Relaxed point defects in GaLi7Zn4N6 (C222)

Each is one defect in a periodic cell, named by the atoms that it adds and removes. Nearby atoms may have rearranged, and its site needn't be the most stable one. Unless it was free, the lattice is the bulk crystal's, which may come from another functional.

One N vacancy (Ga6Li42N35Zn24, charge +1), relaxed in HSE06:
107
Lattice="0 0 -9.6954 7.2307 7.2696 0 7.2307 -7.2696 0" pbc="T T T"
Ga 7.23 -2.424 -9.693
N 13.29 -1.152 -8.55
N 6.056 -3.574 -8.546
N 8.404 -1.273 -8.546
N 3.619 -1.197 -8.451
N 1.179 1.152 -8.54
N 10.846 1.212 -8.474
N 6.049 1.273 -8.536
N 3.613 3.622 -8.452
N 8.401 3.576 -8.549
Li 4.908 -4.854 -7.278
Li 7.196 -4.851 -7.271
Li 9.45 -4.772 -7.329
Zn 4.81 -2.447 -7.274
Li 7.232 -2.424 -7.272
Zn 9.653 -2.398 -7.274
Li 5.006 -0.072 -7.323
Zn 2.402 -0.01 -7.297
Li 7.261 0.002 -7.27
Li 9.551 0.012 -7.276
Zn 12.041 0.003 -7.279
Li 14.448 0.008 -7.279
Zn 4.823 2.433 -7.292
Li 7.239 2.419 -7.278
Zn 9.649 2.422 -7.279
Li 7.231 4.847 -7.293
Li 9.547 4.835 -7.279
Li 4.917 4.859 -7.283
N 10.849 -1.208 -6.077
N 10.843 3.631 -6.077
N 8.401 -3.571 -5.995
N 6.061 -1.275 -5.996
N 1.191 -1.131 -6.005
N 13.285 1.151 -5.999
N 8.408 1.271 -6
N 6.041 3.556 -6.006
Li 7.198 -4.844 -4.863
Li 4.77 -2.455 -4.856
Li 9.689 -2.395 -4.855
Li 7.268 0.002 -4.861
Li 12.01 0.002 -4.851
Ga 14.454 0.006 -4.859
Ga 7.24 2.417 -4.86
Li 9.685 2.421 -4.851
Zn 9.617 4.833 -4.86
Zn 4.842 4.86 -4.862
Zn 4.834 -4.855 -4.848
Zn 9.559 -4.789 -4.805
Ga 7.23 -2.423 -4.832
Zn 4.911 -0.062 -4.797
Li 2.43 -0.037 -4.803
Zn 9.63 0.008 -4.846
Li 4.805 2.458 -4.799
Li 7.228 4.847 -4.84
N 6.056 -3.573 -3.701
N 8.404 -1.273 -3.701
N 13.296 -1.151 -3.71
N 1.186 1.157 -3.717
N 6.048 1.266 -3.713
N 8.397 3.573 -3.71
N 3.621 -1.202 -3.635
N 10.847 1.212 -3.618
N 3.609 3.625 -3.634
Li 4.919 -4.847 -2.428
Li 7.227 -4.839 -2.423
Li 9.543 -4.847 -2.406
Zn 4.819 -2.426 -2.422
Li 7.232 -2.422 -2.414
Zn 9.643 -2.418 -2.423
Zn 2.421 0.001 -2.415
Li 4.917 0.006 -2.398
Li 7.233 -0.007 -2.423
Li 9.544 0.002 -2.427
Zn 12.046 0.001 -2.425
Zn 4.809 2.425 -2.411
Li 7.229 2.425 -2.428
Zn 9.648 2.424 -2.425
Li 7.232 4.846 -2.427
Li 9.542 4.845 -2.432
Li 4.922 4.85 -2.434
Li 7.23 7.267 -2.429
N 3.612 -3.627 -1.231
N 10.848 -1.218 -1.232
N 1.178 -1.146 -1.153
N 13.295 1.15 -1.152
N 3.616 1.212 -1.226
N 6.054 3.57 -1.151
N 8.406 -3.576 -1.146
N 6.055 -1.27 -1.144
N 8.398 1.274 -1.15
Zn 4.845 -4.847 -0.006
Li 7.23 -4.845 -0.004
Zn 9.619 -4.848 -0.009
Li 4.774 -2.423 -0.002
Li 9.684 -2.424 -0.001
Li 2.457 0.004 -0.009
Zn 4.844 0.001 -0.004
Li 7.233 -0.002 -0.003
Zn 9.617 0 -0.004
Li 12.004 0.001 -0.004
Li 4.775 2.421 -0.004
Ga 7.234 2.426 -0.005
Li 9.686 2.422 -0.004
Zn 4.847 4.85 -0.011
Li 7.229 4.848 -0.009
Zn 9.611 4.844 -0.009
Ga 7.228 7.266 -0.007
